Relaxed structures: P63/mmc Nd(0001) on Fm-3m CaO(100)

12 cells of Nd(0001) on 12 of CaO(100), with [1-210] along [01-2]; the film is strained by +2.1% and −4.6% in the plane and +1.5% along its normal. The learned potential PET-MAD placed the film on the substrate, for up to three pairs of terminations. DFT then relaxed up to 6 Å on each side of the interface, with the rest of the substrate held and the rest of the film rigid, and the same atoms of each slab alone.

The strained slab of P63/mmc Nd(0001) alone (Nd48), relaxed in r2SCAN+rVV10:
48
Lattice="3.3892 10.1675 0 -13.5567 0 0 0 0 22.4" pbc="T T F"
Nd -12.124 0.821 6.904
Nd -8.457 1.681 6.938
Nd -4.803 2.505 6.888
Nd -1.126 3.342 6.919
Nd -10.975 4.219 6.926
Nd -7.317 5.05 6.945
Nd -3.674 5.894 6.904
Nd 0.006 6.729 6.934
Nd -9.859 7.605 6.902
Nd -6.185 8.45 6.926
Nd -2.54 9.28 6.906
Nd 1.139 10.11 6.924
Nd -10.102 0.305 9.738
Nd -6.439 1.139 9.734
Nd -2.748 2.009 9.738
Nd 0.922 2.853 9.728
Nd -5.29 4.524 9.746
Nd 2.046 6.249 9.737
Nd -7.84 7.089 9.737
Nd -4.17 7.913 9.743
Nd 3.184 9.633 9.736
Nd -8.975 3.701 9.764
Nd -1.618 5.402 9.751
Nd -0.481 8.797 9.752
Nd -8.238 0.564 12.83
Nd -4.566 1.412 12.83
Nd -0.895 2.259 12.83
Nd -10.78 3.106 12.83
Nd -7.108 3.954 12.83
Nd -3.437 4.801 12.83
Nd 0.235 5.648 12.83
Nd -9.65 6.495 12.83
Nd -5.979 7.343 12.83
Nd -2.307 8.19 12.83
Nd 1.365 9.037 12.83
Nd -8.521 9.885 12.83
Nd -0.427 0.294 15.659
Nd -10.312 1.141 15.659
Nd -6.641 1.989 15.659
Nd -2.969 2.836 15.659
Nd 0.702 3.683 15.659
Nd -9.183 4.53 15.659
Nd -5.511 5.378 15.659
Nd -1.84 6.225 15.659
Nd 1.832 7.072 15.659
Nd -8.053 7.92 15.659
Nd -4.381 8.767 15.659
Nd -0.71 9.614 15.659
